Relaxed structures: Pmc21 AlGaN2(100) [wurtzite (11-20)] on Fd-3m MgSc2S4(100)

2 cells of AlGaN2(100) on 1 of MgSc2S4(100), with [011] along [011]; the film is strained by +4.5% and −2.2% in the plane and −0.2% along its normal. The learned potential PET-MAD placed the film on the substrate, for up to three pairs of terminations. DFT then relaxed up to 6 Å on each side of the interface, with the rest of the substrate held and the rest of the film rigid, and the same atoms of each slab alone.

The interface (24 Al, 24 Ga, 7 Mg, 48 N, 28 S and 14 Sc atoms), relaxed in r2SCAN+rVV10:
145
Lattice="7.5195 0 0 0 7.5195 0 0 0 51.2" pbc="T T F"
S 5.631 0.377 6.602
S 1.776 1.713 7.336
Sc 3.732 0.363 7.891
Mg 7.416 0.268 8.113
S 3.67 5.584 9.275
Sc 1.825 3.394 9.371
S 0.039 5.493 9.522
S 3.916 1.965 9.848
S 7.278 2.042 9.844
Sc 5.59 3.922 9.84
Mg 3.811 7.317 11.092
S 1.825 3.767 12.064
Sc 0.116 5.681 12.21
Sc 0.025 1.949 12.319
S 5.797 3.899 12.294
S 1.787 0.047 12.367
S 5.83 7.513 12.382
Mg 3.76 3.76 13.604
Sc 1.88 0 14.933
Sc 5.64 0 14.933
S 0 1.769 14.855
S 0 5.751 14.855
S 3.76 1.769 15.012
S 3.76 5.751 15.012
Mg 0 3.76 16.263
S 1.991 0 17.514
S 5.529 0 17.514
Sc 3.76 1.88 17.592
Sc 3.76 5.64 17.592
S 1.991 3.76 17.67
S 5.529 3.76 17.67
Mg 0 0 18.921
S 3.774 2.035 20.181
S 7.502 2.067 20.179
Sc 1.89 3.822 20.242
Sc 5.627 3.856 20.239
S 3.753 5.58 20.172
S 0.022 5.565 20.384
Mg 3.85 0.033 21.615
Sc 7.44 1.839 22.608
S 1.732 3.7 22.795
S 5.775 3.771 22.847
S 5.825 0.02 23.012
S 1.765 0.119 22.995
Sc 0.017 5.709 23.061
Mg 3.744 3.081 23.971
S 0.605 5.443 25.483
S 4.004 1.416 25.589
Sc 2.049 7.449 25.56
N 1.226 0.315 27.374
Al 7.399 6.453 27.448
Al 3.691 2.723 27.476
N 1.96 3.315 27.501
N 4.996 4.01 27.455
N 5.704 7.064 27.505
Al 0.74 2.054 27.71
Al 4.56 5.715 27.709
Ga 6.194 3.915 28.949
Ga 2.467 0.186 29.002
Ga 5.572 0.749 28.957
N 3.838 1.596 29.013
N 7.002 2.16 29.031
Ga 1.823 4.522 28.953
N 0.088 5.366 28.984
N 3.237 5.948 28.996
N 1.278 0.302 30.548
Al 0.559 2.048 30.605
Al 3.688 2.674 30.567
N 1.944 3.395 30.582
N 5.045 4.061 30.565
Al 4.321 5.799 30.597
Al 7.441 6.421 30.554
N 5.702 7.147 30.583
Ga 2.429 0.183 32.134
Ga 5.578 0.785 32.133
N 3.824 1.621 32.139
N 7.018 2.184 32.147
Ga 6.189 3.943 32.134
Ga 1.818 4.547 32.134
N 0.067 5.384 32.134
N 3.257 5.946 32.141
N 1.276 0.297 33.705
Al 0.553 2.044 33.704
Al 3.681 2.671 33.706
N 1.945 3.402 33.705
N 5.036 4.057 33.705
Al 4.313 5.804 33.704
Al 7.441 6.431 33.706
N 5.705 7.162 33.705
Ga 2.422 0.174 35.273
Ga 5.574 0.789 35.273
N 3.815 1.614 35.274
N 7.017 2.186 35.272
Ga 6.182 3.934 35.273
Ga 1.814 4.549 35.273
N 0.055 5.374 35.274
N 3.258 5.946 35.272
N 1.276 0.297 36.841
Al 0.553 2.044 36.84
Al 3.681 2.671 36.841
N 1.945 3.402 36.841
N 5.036 4.057 36.841
Al 4.313 5.804 36.84
Al 7.441 6.431 36.841
N 5.705 7.162 36.841
Ga 2.422 0.174 38.409
Ga 5.574 0.789 38.409
N 3.815 1.614 38.409
N 7.017 2.186 38.408
Ga 6.182 3.934 38.409
Ga 1.814 4.549 38.409
N 0.055 5.374 38.409
N 3.258 5.946 38.408
N 1.268 0.298 39.972
Al 0.553 2.041 39.97
Al 3.676 2.673 39.97
N 1.936 3.394 39.972
N 5.027 4.058 39.972
Al 4.313 5.801 39.97
Al 7.436 6.433 39.97
N 5.695 7.154 39.972
Ga 2.425 0.169 41.518
Ga 5.566 0.789 41.519
N 3.809 1.628 41.54
N 7.025 2.173 41.54
Ga 6.185 3.929 41.518
Ga 1.807 4.549 41.519
N 0.05 5.388 41.54
N 3.265 5.933 41.54
N 1.264 0.288 43.121
Al 0.558 2.019 43.14
Al 3.657 2.68 43.138
N 1.926 3.387 43.119
N 5.024 4.048 43.121
Al 4.318 5.779 43.14
Al 7.416 6.44 43.138
N 5.686 7.146 43.119
Ga 2.64 0.145 44.461
Ga 5.54 1.004 44.459
Ga 6.4 3.905 44.461
Ga 1.78 4.763 44.459
N 3.787 1.575 44.627
N 6.968 2.151 44.627
N 0.028 5.335 44.627
N 3.208 5.911 44.627

The strained slab of Pmc21 AlGaN2(100) [wurtzite (11-20)] alone (24 Al, 24 Ga and 48 N atoms), relaxed in r2SCAN+rVV10:
96
Lattice="7.5195 0 0 0 7.5195 0 0 0 30.24" pbc="T T F"
N 1.238 0.286 6.521
N 1.921 3.363 6.521
N 4.998 4.046 6.521
N 5.681 7.123 6.521
Al 0.765 2.007 6.724
Al 3.642 2.89 6.724
Al 4.525 5.767 6.724
Al 7.402 6.65 6.724
Ga 2.431 0.168 8.027
Ga 5.563 0.796 8.027
Ga 6.191 3.928 8.027
Ga 1.804 4.555 8.027
N 3.823 1.62 8.077
N 7.015 2.188 8.077
N 0.063 5.38 8.077
N 3.256 5.947 8.077
N 1.285 0.306 9.645
N 1.942 3.41 9.645
N 5.045 4.066 9.645
N 5.701 7.17 9.645
Al 0.56 2.049 9.665
Al 3.684 2.684 9.665
Al 4.32 5.809 9.665
Al 7.444 6.444 9.665
Ga 2.429 0.186 11.212
Ga 5.582 0.795 11.211
N 3.826 1.626 11.219
N 7.023 2.192 11.218
Ga 6.189 3.946 11.212
Ga 1.823 4.555 11.211
N 0.066 5.386 11.219
N 3.263 5.952 11.218
N 1.279 0.305 12.783
Al 0.557 2.052 12.783
Al 3.685 2.679 12.784
N 1.949 3.41 12.783
N 5.039 4.065 12.783
Al 4.317 5.811 12.783
Al 7.444 6.439 12.784
N 5.708 7.17 12.783
Ga 2.425 0.182 14.351
Ga 5.577 0.797 14.351
N 3.818 1.622 14.352
N 7.021 2.194 14.35
Ga 6.185 3.942 14.351
Ga 1.818 4.557 14.351
N 0.059 5.382 14.352
N 3.261 5.954 14.35
N 1.279 0.305 15.919
Al 0.557 2.052 15.918
Al 3.685 2.679 15.919
N 1.949 3.41 15.919
N 5.039 4.065 15.919
Al 4.317 5.811 15.918
Al 7.444 6.439 15.919
N 5.708 7.17 15.919
Ga 2.425 0.182 17.487
Ga 5.577 0.797 17.487
N 3.818 1.622 17.487
N 7.021 2.194 17.486
Ga 6.185 3.942 17.487
Ga 1.818 4.557 17.487
N 0.059 5.382 17.487
N 3.261 5.954 17.486
Al 0.556 2.049 19.048
Al 3.68 2.681 19.048
Al 4.316 5.808 19.048
Al 7.44 6.441 19.048
N 1.271 0.306 19.05
N 1.939 3.402 19.05
N 5.031 4.065 19.05
N 5.699 7.162 19.05
Ga 2.428 0.177 20.596
Ga 5.57 0.797 20.597
N 3.813 1.635 20.618
N 7.029 2.181 20.618
Ga 6.188 3.937 20.596
Ga 1.81 4.557 20.597
N 0.053 5.395 20.618
N 3.269 5.941 20.618
N 1.268 0.296 22.199
Al 0.562 2.027 22.218
Al 3.66 2.688 22.216
N 1.929 3.394 22.197
N 5.027 4.055 22.199
Al 4.322 5.787 22.218
Al 7.42 6.448 22.216
N 5.689 7.154 22.197
Ga 2.644 0.153 23.539
Ga 5.544 1.011 23.537
Ga 6.404 3.913 23.539
Ga 1.784 4.771 23.537
N 3.791 1.583 23.705
N 6.971 2.159 23.705
N 0.031 5.343 23.705
N 3.211 5.918 23.705

The interface (24 Al, 24 Ga, 7 Mg, 48 N, 28 S and 14 Sc atoms), relaxed in r2SCAN+rVV10:
145
Lattice="7.5195 0 0 0 7.5195 0 0 0 51.2" pbc="T T F"
S 5.631 0.377 6.56
S 1.776 1.713 7.295
Sc 3.732 0.363 7.85
Mg 7.416 0.268 8.072
S 3.67 5.584 9.234
Sc 1.825 3.394 9.33
S 0.039 5.493 9.48
S 3.916 1.965 9.807
S 7.278 2.042 9.802
Sc 5.59 3.922 9.798
Mg 3.811 7.317 11.051
S 1.825 3.767 12.023
Sc 0.116 5.681 12.169
S 1.787 0.047 12.326
Sc 0.025 1.949 12.277
S 5.797 3.899 12.253
S 5.83 7.513 12.341
Mg 3.76 3.76 13.563
S 0 1.769 14.814
S 0 5.751 14.814
Sc 1.88 0 14.892
Sc 5.64 0 14.892
S 3.76 1.769 14.971
S 3.76 5.751 14.971
Mg 0 3.76 16.221
S 1.991 0 17.472
S 5.529 0 17.472
Sc 3.76 1.88 17.551
S 1.991 3.76 17.629
S 5.529 3.76 17.629
Sc 3.76 5.64 17.551
Mg 0 0 18.88
S 3.772 2.03 20.145
S 7.506 2.062 20.145
S 3.754 5.575 20.129
Sc 1.889 3.82 20.2
Sc 5.629 3.851 20.201
S 0.021 5.565 20.342
Mg 3.833 0.02 21.578
Sc 7.449 1.84 22.578
S 1.731 3.71 22.748
S 5.778 3.771 22.803
S 5.821 0.026 22.963
S 1.77 0.122 22.996
Sc 0.014 5.721 23.019
Mg 3.742 3.014 23.865
S 0.605 5.397 25.433
S 3.998 1.399 25.532
Sc 2.077 7.38 25.588
N 1.336 0.255 27.428
Ga 7.416 6.368 27.437
Ga 3.731 2.666 27.461
N 1.975 3.36 27.548
N 5.108 3.957 27.493
N 5.712 7.101 27.55
Ga 0.742 2.044 27.707
Ga 4.554 5.687 27.698
Al 2.466 0.111 29.006
Al 5.561 0.708 28.991
N 3.837 1.432 29.01
N 6.909 2.098 29.023
Al 6.205 3.842 28.978
Al 1.816 4.482 28.99
N 0.084 5.195 28.99
N 3.136 5.889 28.99
N 1.392 0.248 30.566
Ga 0.567 2.008 30.615
Ga 3.711 2.608 30.564
N 1.956 3.451 30.6
N 5.16 4.006 30.581
Ga 4.326 5.761 30.6
Ga 7.462 6.362 30.559
N 5.712 7.202 30.602
Al 2.444 0.115 32.142
Al 5.567 0.739 32.15
N 3.829 1.464 32.147
Al 6.205 3.875 32.146
N 0.072 5.225 32.144
N 3.16 5.89 32.146
N 6.919 2.128 32.153
Al 1.811 4.502 32.15
N 1.393 0.257 33.713
Ga 0.557 2.005 33.713
Ga 3.709 2.62 33.714
N 1.95 3.445 33.714
N 5.152 4.017 33.713
Ga 4.317 5.765 33.713
Ga 7.469 6.38 33.714
N 5.71 7.205 33.714
Al 2.448 0.115 35.281
Al 5.576 0.742 35.282
N 3.84 1.473 35.281
N 6.93 2.128 35.281
Al 6.208 3.875 35.281
Al 1.816 4.502 35.282
N 0.08 5.233 35.281
N 3.171 5.888 35.281
N 1.393 0.257 36.849
Ga 0.557 2.005 36.849
Ga 3.709 2.62 36.849
N 1.95 3.445 36.85
N 5.152 4.017 36.849
Ga 4.317 5.765 36.849
Ga 7.469 6.38 36.849
N 5.71 7.205 36.85
Al 2.448 0.115 38.416
Al 5.576 0.742 38.418
N 3.84 1.473 38.417
N 6.93 2.128 38.417
Al 6.208 3.875 38.416
Al 1.816 4.502 38.418
N 0.08 5.233 38.417
N 3.171 5.888 38.417
N 1.393 0.254 39.98
Ga 0.561 2.007 39.983
Ga 3.712 2.619 39.984
N 1.955 3.447 39.981
N 5.152 4.013 39.98
Ga 4.321 5.767 39.983
Ga 7.472 6.379 39.984
N 5.715 7.207 39.981
Al 2.453 0.113 41.527
Al 5.576 0.747 41.529
N 3.834 1.473 41.55
Al 6.213 3.872 41.527
Al 1.817 4.507 41.529
N 0.074 5.233 41.55
N 6.935 2.129 41.551
N 3.175 5.889 41.551
N 1.381 0.253 43.116
N 1.956 3.437 43.117
N 5.141 4.013 43.116
N 5.715 7.196 43.117
Ga 0.559 1.991 43.166
Ga 3.695 2.617 43.165
Ga 4.319 5.751 43.166
Ga 7.455 6.377 43.165
Al 2.653 0.069 44.459
Al 5.53 0.949 44.461
Al 6.412 3.828 44.459
Al 1.771 4.708 44.461
N 3.81 1.42 44.664
N 6.881 2.107 44.664
N 0.051 5.18 44.664
N 3.121 5.867 44.664

The strained slab of Pmc21 AlGaN2(100) [wurtzite (11-20)] alone (24 Al, 24 Ga and 48 N atoms), relaxed in r2SCAN+rVV10:
96
Lattice="7.5195 0 0 0 7.5195 0 0 0 30.24" pbc="T T F"
N 1.339 0.226 6.532
N 1.926 3.398 6.532
N 5.098 3.986 6.532
N 5.686 7.158 6.532
Ga 0.766 1.977 6.69
Ga 3.678 2.825 6.69
Ga 4.526 5.737 6.69
Ga 7.437 6.585 6.69
Al 2.447 0.092 8.016
Al 5.552 0.746 8.017
N 3.82 1.452 8.04
N 6.912 2.119 8.04
Al 6.207 3.852 8.016
Al 1.792 4.506 8.017
N 0.06 5.212 8.04
N 3.152 5.879 8.04
N 1.399 0.247 9.624
Ga 0.561 2.002 9.634
Ga 3.703 2.62 9.634
N 1.947 3.457 9.625
N 5.159 4.006 9.624
Ga 4.321 5.762 9.634
Ga 7.463 6.38 9.634
N 5.707 7.217 9.625
Al 2.444 0.112 11.185
Al 5.571 0.742 11.187
N 3.83 1.463 11.19
N 6.922 2.128 11.19
Al 6.204 3.872 11.185
Al 1.811 4.501 11.187
N 0.07 5.223 11.19
N 3.162 5.888 11.19
N 1.393 0.258 12.754
Ga 0.557 2.005 12.754
Ga 3.71 2.621 12.754
N 1.95 3.445 12.755
N 5.153 4.017 12.754
Ga 4.317 5.765 12.754
Ga 7.469 6.38 12.754
N 5.71 7.205 12.755
Al 2.449 0.115 14.322
Al 5.577 0.742 14.323
N 3.84 1.474 14.322
N 6.931 2.128 14.322
Al 6.208 3.875 14.322
Al 1.817 4.502 14.323
N 0.081 5.233 14.322
N 3.171 5.888 14.322
N 1.393 0.258 15.889
Ga 0.557 2.005 15.89
Ga 3.71 2.621 15.89
N 1.95 3.445 15.891
N 5.153 4.017 15.889
Ga 4.317 5.765 15.89
Ga 7.469 6.38 15.89
N 5.71 7.205 15.891
Al 2.449 0.115 17.457
Al 5.577 0.742 17.459
N 3.84 1.474 17.458
N 6.931 2.128 17.458
Al 6.208 3.875 17.457
Al 1.817 4.502 17.459
N 0.081 5.233 17.458
N 3.171 5.888 17.458
N 1.393 0.254 19.021
Ga 0.561 2.008 19.024
Ga 3.712 2.62 19.025
N 1.955 3.447 19.021
N 5.153 4.014 19.021
Ga 4.321 5.768 19.024
Ga 7.472 6.38 19.025
N 5.715 7.207 19.021
Al 2.454 0.113 20.568
Al 5.577 0.748 20.57
N 3.834 1.474 20.591
N 6.935 2.13 20.592
Al 6.213 3.873 20.568
Al 1.817 4.508 20.57
N 0.075 5.234 20.591
N 3.175 5.89 20.592
N 1.382 0.253 22.157
Ga 0.56 1.992 22.207
Ga 3.696 2.618 22.206
N 1.956 3.437 22.158
N 5.141 4.013 22.157
Ga 4.32 5.752 22.207
Ga 7.455 6.377 22.206
N 5.716 7.197 22.158
Al 2.653 0.069 23.5
Al 5.531 0.949 23.502
Al 6.413 3.829 23.5
Al 1.771 4.709 23.502
N 3.811 1.421 23.705
N 6.882 2.107 23.705
N 0.051 5.18 23.705
N 3.122 5.867 23.705
